Relaxed surfaces of Co2NbAl (Fm-3m)

Miller indices refer to the conventional cell with roughly a = 6.0 Å. A slab's termination, or an adsorbate's site, needn't be the most stable one. Unless it was free, the lattice is the bulk crystal's, which may come from another functional.

A (531) slab (11 Al, 22 Co and 11 Nb atoms, net moment 20.1 μB), relaxed in r2SCAN with the first 16 atoms held:
44
Lattice="7.2691 0 0 -1.2115 7.1674 0 0 0 25.5647" pbc="T T F"
Al 2.423 2.867 10.901
Co 1.212 5.12 11.152
Nb 1.212 0.205 11.403
Co 0 2.457 11.654
Al 6.058 4.71 11.905
Co 4.846 6.963 12.155
Nb 4.846 2.048 12.406
Co 3.635 4.3 12.657
Al 2.423 6.553 12.908
Co 2.423 1.638 13.159
Nb 1.212 3.891 13.409
Co 0 6.144 13.66
Al 0 1.229 13.911
Co 6.058 3.481 14.162
Nb 4.846 5.734 14.413
Co 4.846 0.819 14.663
Nb 7.226 0.053 7.512
Co 5.981 2.123 7.918
Al 4.837 4.428 7.914
Co 3.751 6.713 8.269
Nb 3.596 1.824 8.383
Co 2.493 4.108 8.779
Al 1.254 6.331 8.862
Co 1.172 1.408 9.113
Nb 0.034 3.702 9.317
Co 6.083 5.96 9.613
Al 6.054 1.006 9.973
Co 4.843 3.237 10.142
Nb 3.636 5.512 10.405
Co 3.628 0.637 10.616
Al 3.649 3.07 14.913
Co 2.422 5.295 15.182
Nb 2.414 0.41 15.431
Co 1.239 2.72 15.631
Al -0.019 4.964 15.919
Co 7.253 0.023 16.138
Nb 6.052 2.262 16.415
Co 4.879 4.473 16.643
Al 3.662 6.743 16.909
Co 3.562 1.82 17.111
Nb 2.411 4.107 17.38
Co 1.284 6.373 17.53
Al 1.176 1.492 17.796
Co -0.021 3.769 18.014

A (531) slab (11 Al, 22 Co and 11 Nb atoms, net moment 21.7 μB), relaxed in r2SCAN with the first 16 atoms held:
44
Lattice="7.2691 0 0 -1.2115 7.1674 0 0 0 25.5647" pbc="T T F"
Nb 0 3.686 10.901
Co 6.058 5.939 11.152
Al 6.058 1.024 11.403
Co 4.846 3.277 11.654
Nb 3.635 5.529 11.905
Co 3.635 0.614 12.155
Al 2.423 2.867 12.406
Co 1.212 5.12 12.657
Nb 1.212 0.205 12.908
Co 0 2.457 13.159
Al 6.058 4.71 13.409
Co 4.846 6.963 13.66
Nb 4.846 2.048 13.911
Co 3.635 4.3 14.162
Al 2.423 6.553 14.413
Co 2.423 1.638 14.663
Al 4.821 0.803 7.541
Co 3.58 2.978 7.859
Nb 2.455 5.294 7.944
Co 2.471 0.362 8.221
Al 1.201 2.666 8.357
Co 0.132 4.935 8.733
Nb 6.046 7.144 8.883
Co 6.092 2.239 9.14
Al 4.896 4.478 9.345
Co 3.634 6.696 9.674
Nb 3.628 1.855 9.92
Co 2.432 4.137 10.135
Al 1.213 6.357 10.42
Co 1.172 1.401 10.614
Nb 1.214 3.908 14.926
Co 0.027 6.192 15.179
Al 0.003 1.228 15.391
Co 6.057 3.444 15.691
Nb 4.832 5.755 15.905
Co 4.858 0.857 16.217
Al 3.608 3.085 16.453
Co 2.432 5.3 16.661
Nb 2.433 0.417 16.901
Co 1.086 2.674 17.103
Al 0.002 4.934 17.428
Co -1.184 7.157 17.539
Nb 6.04 2.294 17.821
Co 4.827 4.674 18.017

A (331) slab (8 Al, 16 Co and 8 Nb atoms, net moment 15.1 μB), relaxed in r2SCAN with the first 12 atoms held:
32
Lattice="4.1968 0 0 2.0984 9.1467 0 0 0 25.3326" pbc="T T F"
Nb 4.197 6.74 10.794
Co 2.098 5.295 11.134
Al 4.197 3.851 11.475
Co 2.098 2.407 11.815
Nb 4.197 0.963 12.156
Co 4.197 8.665 12.496
Al 2.098 7.221 12.837
Co 4.197 5.777 13.177
Nb 2.098 4.333 13.517
Co 4.197 2.888 13.858
Al 2.098 1.444 14.198
Co 0 0 14.539
Al 4.197 2.801 7.526
Co 2.098 1.417 7.958
Nb 2.098 9.125 8.052
Co 4.197 7.722 8.558
Al 2.098 6.239 8.724
Co 4.197 4.788 9.203
Nb 2.098 3.42 9.343
Co 4.197 1.871 9.8
Al 2.098 0.479 10.148
Co 2.098 8.198 10.418
Nb 4.197 7.719 14.879
Co 2.098 6.253 15.25
Al 4.197 4.82 15.535
Co 2.098 3.387 15.993
Nb 4.197 1.922 16.229
Co 2.097 0.442 16.461
Al 2.098 8.228 16.938
Co 4.198 6.769 17.128
Nb 2.098 5.365 17.528
Co 4.197 3.96 17.812
